Relaxed structures from a DFT study of an O vacancy holding one H in amorphous In-Ga-Zn oxide (In:Ga:Zn = 3:1:1)

They can include metastable forms and reference structures, such as a clean host or a free molecule. Learned potentials proposed many of the starting structures, and made any amorphous part.

A periodic cell (Ga14HIn42O97Zn14, charge -1), relaxed in r2SCAN:
168
Lattice="13.0419 0 0 0 13.0419 0 0 0 13.0419" pbc="T T T"
In 4.745 0.583 0.018
O 3.072 4.2 0.096
In 7.925 12.577 0.063
O 1.678 6.878 0.209
In 6.724 9.641 0.246
O 9.918 12.137 0.373
In 5.073 4.39 0.732
O 4.983 6.503 0.706
O 11.34 1.414 0.757
O 8.864 9.446 0.824
O 7.495 4.391 0.882
In 12.914 5.998 0.931
In 3.381 8.084 0.857
O 11.297 4.508 1.019
O 6.22 11.638 0.97
O 5.65 2.373 1.13
O 1.466 2.268 1.179
Ga 9.43 4.863 1.339
In 1.491 11.068 1.307
In 12.55 2.845 1.662
O 8.104 0.927 1.791
In 6.85 6.862 1.801
O 3.913 0.386 1.875
Ga 7.449 2.741 1.924
Zn 2.374 3.897 1.979
O 9.062 6.593 2.022
O 3.335 10.3 2.129
In 9.789 10.758 2.098
O 6.146 8.831 2.153
O 0.867 12.744 2.382
Zn 2.142 0.996 2.534
In 10.112 1.186 2.522
O 9.272 3.333 2.46
O 0.633 4.521 2.457
In 4.897 11.637 2.551
O 4.1 4.184 2.692
O 12.838 7.013 2.769
O 3.153 7.388 2.787
O 0.318 10.224 2.87
In 4.752 1.994 3.218
O 10.829 12.298 3.177
O 10.478 9.24 3.348
O 11.662 2.304 3.527
O 6.659 2.705 3.629
O 6.265 5.93 3.591
Zn 9.232 7.786 3.619
Zn 7.467 0.181 3.67
O 8.271 11.293 3.67
In 12.39 8.731 3.774
In 3.492 9.131 3.845
O 5.602 0.059 3.909
Ga 0.126 5.603 3.874
In 12.796 11.971 3.881
O 2.862 1.917 4.027
In 4.147 5.906 3.965
In 7.088 9.342 4.029
Zn 10.376 3.737 4.301
O 5.188 10.354 4.358
O 9.069 0.867 4.579
O 11.62 5.186 4.738
In 6.699 4.319 4.954
O 1.59 5.694 5.046
In 9.76 11.934 5.146
Zn 12.391 1.918 5.327
O 8.735 4.019 5.306
O 3.795 7.538 5.344
O 2.038 9.626 5.258
O 0.378 0.188 5.545
O 4.703 4.558 5.523
Zn 5.03 11.976 5.542
O 9.588 7.407 5.551
O 12.806 7.875 5.596
O 11.678 11.22 5.647
O 3.139 12.406 5.765
In 2.343 1.271 5.985
O 0.915 2.807 5.952
In 1.793 7.655 6.059
Zn 8.757 5.761 6.175
O 10.942 2.621 6.348
Ga 1.185 4.509 6.416
In 11.396 6.603 6.369
O 6.708 8.469 6.413
H 8.751 10.475 6.394
In 8.991 1.893 6.466
Zn 4.843 8.666 6.471
Ga 2.557 10.863 6.531
Zn 8.608 8.792 6.599
O 6.368 12.745 6.64
O 4.171 2.042 6.752
O 7.019 2.492 6.942
Ga 12.786 12.054 6.887
O 7.041 5.529 7.007
Ga 4.191 3.887 7.13
O 4.194 10.374 7.237
O 9.347 12.849 7.183
Zn 7.758 11.647 7.346
Ga 5.713 1.242 7.372
O 12.8 5.203 7.405
O 10.072 5.447 7.588
O 1.04 10.919 7.553
O 2.505 4.386 7.659
O 1.673 7.388 8.077
In 11.239 3.706 8.162
In 6.611 7.18 8.278
O 4.553 7.791 8.269
O 12.15 12.98 8.305
In 7.353 4.003 8.449
O 8.549 8.111 8.428
O 1.887 1.205 8.548
O 11.445 7.772 8.519
O 9.297 2.795 8.6
O 5.21 4.076 8.633
Zn 1.645 3.136 8.93
O 6.921 10.88 8.887
In 13.005 6.476 9.068
O 5.293 0.92 9.154
O 12.753 2.745 9.242
In 4.935 9.87 9.168
In 10.284 12.556 9.176
O 10.011 10.518 9.319
In 9.716 6.57 9.391
Ga 2.993 7.59 9.376
Zn 1.241 10.308 9.412
Ga 0.046 0.924 9.628
In 3.325 0.217 9.732
O 7.842 5.661 9.803
Ga 11.16 9.17 9.752
O 11.366 5.268 9.962
O 2.917 9.388 9.951
O 8.534 0.269 10.066
O 6.333 8.418 10.123
In 8.185 9.559 10.092
O 1.548 12.082 10.125
Ga 8.764 2.061 10.258
O 7.111 2.943 10.335
In 6.526 12.484 10.272
O 12.795 9.544 10.432
O 4.539 11.586 10.413
In 4.857 3.203 10.474
O 2.644 3.791 10.469
O 1.144 6.966 10.609
O 3.785 6.628 10.735
O 11.422 0.289 10.803
O 9.848 8.264 10.853
O 0.797 1.193 11.378
O 3.787 1.583 11.457
O 9.548 3.074 11.567
O 7.492 10.875 11.648
In 7.825 4.535 11.699
O 5.691 4.75 11.732
In 2.265 5.543 11.693
In 5.571 7.095 11.681
In 11.255 4.294 11.819
Zn 3.458 10.403 11.78
Ga 1.232 12.502 11.875
O 6.529 0.587 12.018
In 0.447 8.382 12.054
In 1.908 2.69 12.182
O 0.296 4.38 12.336
O 9.532 5.583 12.493
O 4.729 9.044 12.534
Ga 11.431 12.985 12.646
O 2.825 12.119 12.749
O 7.367 7.517 12.771
O 1.911 9.541 12.924
O 12.909 11.839 12.883
O 11.809 7.511 12.955
In 9.63 7.701 12.964

A periodic cell (Ga14HIn42O97Zn14, charge -1), relaxed in HSE06:
168
Lattice="13.0419 0 0 0 13.0419 0 0 0 13.0419" pbc="T T T"
O 3.068 4.189 0.075
In 7.932 12.552 0.077
O 1.677 6.875 0.219
In 6.752 9.623 0.244
O 9.913 12.136 0.399
In 5.058 4.416 0.73
O 4.99 6.509 0.707
O 11.335 1.406 0.783
O 8.898 9.44 0.821
O 7.515 4.378 0.857
In 12.908 6.003 0.93
In 3.38 8.089 0.859
O 11.291 4.518 1.005
O 5.648 2.414 1.109
O 6.34 11.569 1.052
O 1.426 2.286 1.152
Ga 9.424 4.878 1.333
In 1.483 11.05 1.319
In 12.52 2.858 1.668
O 3.959 0.396 1.818
O 8.117 0.953 1.783
In 6.855 6.874 1.799
Ga 7.469 2.759 1.915
Zn 2.359 3.901 1.96
O 9.042 6.59 2.03
O 6.149 8.819 2.128
O 3.332 10.314 2.147
In 9.797 10.751 2.113
Zn 2.167 0.989 2.421
O 0.616 4.521 2.449
O 0.918 12.707 2.426
In 10.111 1.179 2.536
O 9.28 3.356 2.466
In 4.904 11.636 2.503
O 4.082 4.21 2.676
O 12.846 7.003 2.768
O 3.192 7.411 2.784
O 0.316 10.225 2.895
In 4.774 1.996 3.175
O 10.839 12.301 3.183
O 10.502 9.229 3.334
O 11.649 2.307 3.529
Zn 7.48 0.166 3.645
O 6.65 2.73 3.602
O 6.266 5.916 3.57
Zn 9.224 7.801 3.639
O 8.306 11.314 3.664
In 12.397 8.716 3.76
O 5.603 0.061 3.857
O 2.883 1.91 3.937
Ga 0.119 5.595 3.873
In 3.506 9.14 3.854
In 12.793 11.972 3.889
In 4.168 5.914 3.953
In 7.104 9.367 3.973
Zn 10.35 3.746 4.293
O 5.203 10.355 4.323
O 9.068 0.87 4.59
O 11.617 5.179 4.737
In 6.704 4.328 4.933
O 1.565 5.693 5.055
In 9.763 11.95 5.158
Zn 12.385 1.938 5.338
O 8.713 4.018 5.319
O 3.783 7.52 5.336
O 2.062 9.607 5.274
O 0.384 0.198 5.544
O 4.721 4.55 5.513
Zn 5.032 11.981 5.49
O 9.593 7.383 5.564
O 12.806 7.867 5.583
O 11.678 11.264 5.659
O 3.143 12.398 5.76
In 2.362 1.267 5.856
O 0.947 2.804 5.909
In 1.788 7.646 6.061
Zn 8.753 5.746 6.216
O 10.931 2.612 6.374
Ga 1.179 4.501 6.415
In 11.402 6.594 6.357
H 8.749 10.48 6.371
In 8.984 1.883 6.484
O 6.691 8.453 6.522
Zn 4.831 8.625 6.489
Ga 2.566 10.86 6.536
Zn 8.586 8.771 6.59
O 6.363 12.736 6.598
O 4.152 2.013 6.731
Ga 12.795 12.079 6.9
O 7.018 2.458 6.974
O 7.037 5.518 7.044
Ga 4.188 3.857 7.104
O 4.181 10.343 7.247
O 9.343 12.851 7.197
Zn 7.742 11.65 7.344
Ga 5.699 1.212 7.364
O 12.805 5.199 7.41
O 2.509 4.358 7.638
O 10.1 5.456 7.594
O 1.049 10.94 7.552
O 1.682 7.363 8.074
In 11.223 3.71 8.171
In 6.624 7.183 8.299
O 4.558 7.769 8.296
O 12.152 12.971 8.335
O 8.567 8.108 8.448
In 7.326 3.985 8.461
O 11.455 7.778 8.528
O 9.28 2.813 8.606
O 5.187 4.026 8.622
O 1.857 1.201 8.656
Zn 1.644 3.135 8.923
O 6.922 10.877 8.896
O 5.285 0.833 9.125
In 13.001 6.482 9.063
O 12.735 2.761 9.236
In 4.934 9.862 9.167
In 10.281 12.557 9.199
O 10.015 10.525 9.346
In 9.72 6.573 9.389
Ga 3 7.583 9.376
Zn 1.243 10.305 9.415
Ga 0.052 0.95 9.631
In 3.332 0.204 9.754
O 7.86 5.645 9.803
Ga 11.157 9.169 9.761
O 2.921 9.373 9.949
O 11.363 5.286 9.967
O 8.528 0.284 10.068
O 6.335 8.418 10.13
In 8.187 9.557 10.088
O 1.6 12.043 10.169
Ga 8.745 2.076 10.259
In 6.527 12.464 10.276
O 7.087 2.95 10.354
O 12.793 9.534 10.439
O 4.549 11.564 10.425
In 4.806 3.292 10.493
O 2.614 3.827 10.474
O 1.123 6.96 10.612
O 11.407 0.285 10.824
O 3.775 6.632 10.755
O 9.849 8.262 10.857
O 0.784 1.185 11.391
O 3.788 1.629 11.43
O 9.545 3.101 11.549
In 7.825 4.545 11.692
O 5.694 4.779 11.738
In 2.251 5.561 11.704
In 5.558 7.124 11.692
O 7.506 10.858 11.65
In 11.239 4.326 11.815
Zn 3.451 10.415 11.785
Ga 1.221 12.497 11.888
O 6.525 0.531 12.038
In 0.447 8.378 12.052
In 1.856 2.718 12.159
O 0.277 4.394 12.328
O 9.528 5.602 12.495
O 4.722 9.048 12.551
Ga 11.422 12.984 12.662
O 7.362 7.523 12.769
O 2.803 12.118 12.769
O 1.897 9.527 12.945
O 12.902 11.848 12.907
In 4.749 0.688 13.025
O 11.819 7.517 12.963
In 9.638 7.709 12.958

A periodic cell (Ga14HIn42O97Zn14, charge +1), relaxed in r2SCAN:
168
Lattice="13.0419 0 0 0 13.0419 0 0 0 13.0419" pbc="T T T"
In 4.875 0.753 0.006
O 3.061 4.191 0.147
O 1.683 6.881 0.238
In 7.995 12.518 0.179
In 6.788 9.661 0.32
O 10.03 12.17 0.356
O 11.35 1.522 0.746
In 5.055 4.447 0.797
O 4.976 6.555 0.826
O 7.501 4.45 0.948
In 3.326 8.122 0.934
O 9.105 9.48 0.879
In 12.909 6.105 1.021
O 5.691 2.451 1.142
O 11.293 4.627 1.072
O 6.283 11.614 1.079
O 1.4 2.274 1.252
In 1.425 11.001 1.27
Ga 9.428 4.905 1.377
In 12.52 2.984 1.687
O 3.899 0.5 1.768
O 8.114 0.958 1.82
In 10.514 10.641 1.847
In 6.878 6.88 1.905
Ga 7.468 2.779 1.967
Zn 2.35 3.923 2.041
O 9.079 6.617 2.082
O 3.297 10.18 2.066
O 6.292 8.879 2.242
In 4.729 11.717 2.446
Zn 2.11 0.991 2.491
In 10.113 1.246 2.511
O 9.289 3.371 2.489
O 0.639 4.645 2.507
O 12.703 10.336 2.452
O 4.088 4.215 2.744
O 1.457 12.338 2.843
O 12.826 7.178 2.86
O 3.116 7.382 2.877
O 10.857 12.372 3.136
In 4.717 2.059 3.212
O 11.684 2.337 3.537
Zn 9.397 7.745 3.629
O 10.387 9.373 3.588
Zn 7.428 0.283 3.744
O 6.651 2.712 3.66
O 6.259 5.93 3.656
O 5.538 0.132 3.811
Ga 0.152 5.742 3.936
In 12.368 8.897 3.932
In 3.523 9.154 3.872
In 12.803 12.082 3.866
O 2.824 1.936 4.013
In 4.147 5.945 4.038
In 7.047 9.734 4.008
O 8.155 11.437 3.988
H 7.804 8.069 4.168
Zn 10.397 3.756 4.343
O 5.064 10.517 4.278
O 9.11 0.93 4.571
O 11.645 5.23 4.77
In 6.682 4.31 4.997
O 1.649 5.777 5.098
In 9.832 11.971 5.072
O 1.961 9.679 5.174
O 8.721 3.986 5.327
Zn 12.389 1.986 5.359
O 3.968 7.693 5.419
Zn 4.941 12.158 5.423
O 0.34 0.252 5.567
O 4.701 4.61 5.589
O 9.607 7.348 5.607
O 11.754 11.185 5.572
O 12.849 7.895 5.652
O 3.098 12.464 5.87
In 2.323 1.333 5.986
O 0.915 2.878 5.973
In 1.88 7.73 6.087
Zn 8.79 5.665 6.237
O 6.985 9.602 6.241
O 10.906 2.606 6.378
In 11.43 6.61 6.428
In 8.958 1.846 6.467
Ga 1.217 4.569 6.453
Zn 5.126 8.802 6.518
Ga 2.554 10.866 6.522
Zn 8.442 8.453 6.625
O 6.27 12.8 6.596
O 4.133 2.11 6.828
O 6.991 2.493 6.949
Ga 12.805 12.052 6.874
O 7.055 5.593 7.078
O 9.198 12.548 7.078
Ga 4.188 3.948 7.201
Zn 7.463 11.442 7.187
O 4.138 10.323 7.279
Ga 5.663 1.255 7.409
O 12.809 5.215 7.437
O 1.034 10.9 7.548
O 10.087 5.417 7.641
O 2.501 4.428 7.731
O 1.729 7.395 8.088
In 11.235 3.681 8.191
O 4.69 7.815 8.247
O 12.09 12.967 8.263
In 7.381 3.942 8.462
O 11.422 7.748 8.512
O 8.343 8 8.461
O 1.849 1.207 8.591
O 9.279 2.744 8.605
O 5.24 4.218 8.69
In 6.497 6.882 8.715
O 6.865 10.859 8.947
Zn 1.626 3.134 8.963
In 13.021 6.478 9.089
In 10.224 12.491 9.096
O 5.288 0.929 9.193
In 4.917 9.897 9.23
O 12.735 2.738 9.263
O 9.959 10.452 9.263
In 9.716 6.546 9.421
Ga 3.041 7.587 9.381
Zn 1.263 10.307 9.416
Ga 0.003 0.905 9.63
Ga 11.148 9.16 9.736
In 3.313 0.235 9.757
O 7.85 5.598 9.869
O 8.528 0.259 9.998
O 11.377 5.283 10.006
O 2.939 9.369 9.975
In 8.149 9.544 10.115
O 1.526 12.079 10.143
Ga 8.758 2.035 10.293
O 6.302 8.404 10.282
In 6.54 12.492 10.312
O 7.095 2.932 10.372
O 12.785 9.528 10.403
In 4.828 3.283 10.51
O 2.629 3.805 10.508
O 4.533 11.616 10.478
O 1.175 6.951 10.615
O 11.41 0.283 10.743
O 3.835 6.606 10.723
O 9.824 8.242 10.827
O 0.778 1.203 11.397
O 3.797 1.621 11.478
O 9.55 3.075 11.581
In 2.277 5.546 11.73
O 7.54 10.856 11.713
In 7.814 4.486 11.773
O 5.693 4.793 11.801
In 5.527 7.152 11.849
Zn 3.477 10.429 11.847
In 11.259 4.315 11.863
Ga 1.239 12.52 11.892
In 0.438 8.362 12.017
O 6.661 0.571 12.069
In 1.872 2.697 12.229
O 0.286 4.359 12.412
O 9.512 5.592 12.515
Ga 11.451 0.08 12.599
O 4.724 9.074 12.644
O 2.773 12.076 12.802
O 7.382 7.58 12.889
O 1.87 9.52 12.893
O 11.809 7.548 12.967
In 9.633 7.705 12.956
O 12.917 11.987 12.996

A periodic cell (Ga14HIn42O97Zn14, charge +1), relaxed in HSE06:
168
Lattice="13.0419 0 0 0 13.0419 0 0 0 13.0419" pbc="T T T"
O 3.06 4.178 0.125
O 1.695 6.865 0.246
In 8.003 12.502 0.195
In 6.838 9.637 0.331
O 10.02 12.164 0.383
O 11.342 1.499 0.776
In 5.032 4.48 0.799
O 4.993 6.567 0.826
O 7.534 4.429 0.923
In 3.319 8.13 0.94
O 9.16 9.462 0.854
In 12.919 6.078 1.003
O 5.692 2.5 1.134
O 11.294 4.609 1.053
O 1.375 2.281 1.218
O 6.414 11.539 1.177
In 1.409 10.992 1.279
Ga 9.434 4.905 1.368
O 3.951 0.486 1.703
In 12.5 2.967 1.699
O 8.121 0.977 1.822
In 6.893 6.878 1.898
In 10.515 10.635 1.864
Ga 7.491 2.793 1.968
Zn 2.346 3.896 2.038
O 9.067 6.596 2.092
O 3.292 10.203 2.086
O 6.357 8.861 2.25
Zn 2.138 0.95 2.369
In 4.763 11.703 2.391
In 10.109 1.235 2.528
O 9.299 3.384 2.503
O 0.627 4.62 2.497
O 12.7 10.33 2.479
O 4.08 4.242 2.733
O 12.838 7.139 2.839
O 1.39 12.364 2.813
O 3.157 7.408 2.878
In 4.741 2.056 3.163
O 10.841 12.362 3.156
O 11.669 2.332 3.544
O 6.642 2.733 3.638
O 6.267 5.926 3.644
Zn 9.383 7.724 3.641
O 10.398 9.334 3.564
Zn 7.435 0.254 3.737
O 5.536 0.132 3.758
O 2.838 1.935 3.892
Ga 0.146 5.711 3.925
In 12.359 8.843 3.885
In 3.524 9.171 3.882
In 12.782 12.074 3.884
In 4.172 5.961 4.031
In 7.056 9.739 4.015
O 8.167 11.429 4.057
H 7.791 8.07 4.216
O 5.079 10.513 4.243
Zn 10.368 3.764 4.333
O 9.1 0.943 4.588
O 11.638 5.226 4.767
In 6.682 4.316 4.973
O 1.623 5.779 5.101
In 9.829 12.016 5.114
O 1.987 9.67 5.203
O 8.697 3.986 5.346
Zn 12.379 2.006 5.374
O 3.957 7.689 5.416
Zn 4.938 12.161 5.37
O 0.346 0.265 5.564
O 4.715 4.607 5.58
O 9.604 7.326 5.619
O 12.843 7.901 5.63
O 11.736 11.248 5.605
In 2.339 1.331 5.827
O 3.097 12.461 5.835
O 0.948 2.88 5.91
In 1.871 7.723 6.081
O 6.978 9.592 6.244
Zn 8.781 5.652 6.279
O 10.894 2.598 6.408
Ga 1.207 4.563 6.448
In 11.436 6.61 6.415
In 8.942 1.857 6.485
Zn 5.11 8.801 6.528
Ga 2.562 10.878 6.532
O 6.265 12.8 6.543
Zn 8.447 8.457 6.62
O 4.106 2.073 6.786
Ga 12.814 12.093 6.896
O 6.978 2.469 6.979
O 7.048 5.594 7.121
O 9.186 12.576 7.105
Ga 4.175 3.907 7.167
Zn 7.433 11.45 7.186
O 4.133 10.325 7.301
Ga 5.641 1.226 7.392
O 12.812 5.222 7.436
O 10.113 5.437 7.645
O 1.044 10.935 7.553
O 2.498 4.393 7.708
O 1.754 7.37 8.08
In 11.21 3.694 8.198
O 4.726 7.816 8.259
O 12.087 12.977 8.297
In 7.334 3.933 8.477
O 11.435 7.757 8.511
O 8.364 8.017 8.466
O 9.251 2.776 8.608
O 1.802 1.2 8.722
O 5.202 4.147 8.674
In 6.54 6.917 8.727
Zn 1.621 3.13 8.957
O 6.868 10.86 8.959
In 13.022 6.487 9.081
In 10.219 12.502 9.118
O 5.274 0.826 9.151
In 4.92 9.911 9.245
O 12.706 2.774 9.269
O 9.97 10.469 9.296
In 9.722 6.555 9.417
Ga 3.077 7.58 9.36
Zn 1.274 10.293 9.416
Ga 13.02 0.956 9.652
Ga 11.153 9.163 9.737
In 3.317 0.222 9.785
O 7.855 5.604 9.867
O 8.525 0.281 10.01
O 11.373 5.31 10.008
O 2.96 9.346 9.967
In 8.159 9.559 10.124
O 1.618 12.012 10.2
Ga 8.739 2.059 10.291
O 6.314 8.415 10.291
In 6.544 12.483 10.318
O 7.073 2.947 10.392
O 12.791 9.514 10.405
In 4.769 3.382 10.534
O 2.596 3.838 10.514
O 4.553 11.6 10.518
O 1.155 6.942 10.619
O 3.84 6.604 10.726
O 11.395 0.295 10.763
O 9.829 8.243 10.819
O 0.761 1.187 11.42
O 3.805 1.668 11.448
O 9.549 3.103 11.562
In 2.273 5.566 11.733
O 7.556 10.845 11.724
In 11.249 4.341 11.85
In 7.816 4.501 11.766
O 5.695 4.819 11.813
In 5.52 7.186 11.858
Zn 3.468 10.444 11.867
Ga 1.213 12.5 11.899
In 0.44 8.351 12.015
O 6.66 0.525 12.092
In 1.818 2.724 12.207
O 0.27 4.373 12.393
O 9.517 5.606 12.513
Ga 11.438 0.068 12.615
O 4.724 9.079 12.674
O 2.715 12.054 12.845
O 7.389 7.578 12.885
In 9.658 7.701 12.938
O 1.853 9.491 12.928
In 4.897 0.877 13.012
O 11.828 7.526 12.962
O 12.887 11.96 12.99

A periodic cell (Ga14HIn42O97Zn14, charge +1), relaxed in r2SCAN:
168
Lattice="13.0419 0 0 0 13.0419 0 0 0 13.0419" pbc="T T T"
O 3.013 4.228 0.149
O 1.676 6.927 0.228
In 7.934 12.522 0.157
In 6.855 9.605 0.376
O 9.971 12.152 0.39
In 5.015 4.442 0.775
O 4.999 6.552 0.812
O 11.348 1.439 0.857
O 7.486 4.471 0.938
In 3.341 8.135 0.903
O 9.095 9.425 0.883
O 11.301 4.563 1.031
In 12.918 6.075 0.974
O 5.656 2.453 1.119
O 6.339 11.51 1.174
O 1.369 2.301 1.256
Ga 9.44 4.812 1.325
In 1.397 11.024 1.28
O 3.889 0.514 1.831
O 8.071 0.926 1.825
In 12.475 2.941 1.754
Ga 7.42 2.755 1.949
In 6.963 6.742 1.873
In 10.163 10.713 2.047
Zn 2.307 3.943 2.05
O 9.17 6.502 2.1
O 3.267 10.191 2.071
O 6.471 8.724 2.319
In 4.719 11.72 2.449
Zn 2.09 1.03 2.522
O 9.248 3.302 2.453
O 0.575 4.649 2.522
O 12.675 10.38 2.473
In 10.059 1.212 2.592
O 4.054 4.2 2.726
O 12.779 7.221 2.809
O 3.113 7.38 2.828
O 1.393 12.389 2.831
O 10.794 12.355 3.236
In 4.718 2.036 3.261
Zn 7.458 0.127 3.649
O 11.613 2.367 3.612
O 6.631 2.725 3.648
O 10.521 9.02 3.572
O 8.387 11.195 3.564
O 6.269 5.929 3.655
Zn 10.122 6.978 3.676
O 5.58 0.078 3.847
Ga 0.065 5.791 3.91
In 12.684 8.986 3.944
In 3.503 9.128 3.863
In 12.741 12.121 3.871
In 4.163 5.93 3.98
In 7.014 9.709 4.013
O 2.822 1.927 4.056
O 5.04 10.502 4.241
Zn 10.33 3.765 4.418
H 10.072 9.204 4.413
O 11.359 5.529 4.539
O 9.021 0.77 4.655
In 6.67 4.305 5.002
O 1.52 5.737 5.072
O 1.856 9.63 5.09
O 8.693 4.233 5.296
In 9.672 11.783 5.295
Zn 12.329 1.931 5.426
O 3.813 7.59 5.375
Zn 4.964 12.094 5.481
O 0.3 0.229 5.609
O 4.675 4.588 5.553
O 9.557 7.529 5.565
O 12.824 7.872 5.641
O 11.751 11.122 5.568
O 6.839 8.8 5.843
O 3.095 12.423 5.857
In 2.299 1.297 6.024
O 0.869 2.843 5.96
In 1.829 7.659 6.097
Zn 8.632 5.946 6.224
O 10.843 2.742 6.315
Ga 1.159 4.533 6.437
In 8.968 1.807 6.528
In 11.326 6.744 6.485
Zn 5.063 8.571 6.465
Ga 2.522 10.814 6.46
Zn 8.605 9.027 6.648
O 6.329 12.738 6.632
O 4.155 2.064 6.777
O 7.007 2.511 6.919
Ga 12.773 11.993 6.892
O 6.975 5.606 7.106
O 4.128 10.215 7.138
Ga 4.166 3.907 7.157
Zn 7.723 11.573 7.275
O 9.321 12.854 7.301
Ga 5.7 1.242 7.375
O 12.734 5.251 7.363
O 1.036 10.845 7.529
O 10 5.503 7.602
O 2.475 4.41 7.68
O 1.72 7.362 8.096
In 11.181 3.756 8.184
O 4.66 7.791 8.259
O 12.146 12.907 8.329
In 7.355 3.98 8.449
O 8.39 8.127 8.387
O 1.872 1.235 8.536
O 11.443 7.794 8.519
O 9.266 2.795 8.633
In 6.568 7.005 8.637
O 5.204 4.135 8.652
O 6.889 10.88 8.891
Zn 1.613 3.157 8.957
In 13.017 6.471 9.073
In 4.911 9.916 9.119
O 5.312 0.918 9.16
O 12.714 2.746 9.2
In 10.267 12.56 9.244
O 9.976 10.516 9.33
In 9.694 6.609 9.396
Ga 3.036 7.603 9.383
Zn 1.273 10.335 9.42
Ga 0.039 0.924 9.61
In 3.331 0.261 9.713
Ga 11.157 9.204 9.757
O 7.836 5.662 9.855
O 2.951 9.392 9.94
O 11.354 5.29 9.95
In 8.153 9.581 10.115
O 1.557 12.111 10.129
O 8.528 0.277 10.169
O 6.305 8.439 10.249
Ga 8.739 2.072 10.314
In 6.525 12.488 10.31
O 7.086 2.972 10.373
O 12.792 9.579 10.42
O 4.53 11.602 10.402
In 4.811 3.307 10.498
O 2.601 3.856 10.489
O 1.151 6.987 10.604
O 11.444 0.321 10.828
O 3.819 6.657 10.755
O 9.834 8.259 10.823
O 0.822 1.238 11.351
O 3.76 1.666 11.428
O 9.54 3.1 11.604
In 7.796 4.539 11.748
In 2.266 5.59 11.715
O 7.516 10.844 11.724
In 11.255 4.331 11.821
O 5.67 4.81 11.786
In 5.547 7.17 11.827
Zn 3.529 10.446 11.82
Ga 1.29 12.566 11.881
In 0.446 8.402 12.021
O 6.519 0.514 12.1
In 1.829 2.759 12.217
O 0.283 4.43 12.351
O 9.525 5.59 12.496
Ga 11.435 0.029 12.675
O 4.766 9.091 12.67
O 2.862 12.153 12.771
O 7.416 7.531 12.873
O 11.825 7.506 12.917
In 9.675 7.69 12.943
O 1.892 9.585 12.861
In 4.721 0.746 13.031
O 12.981 12.018 12.987
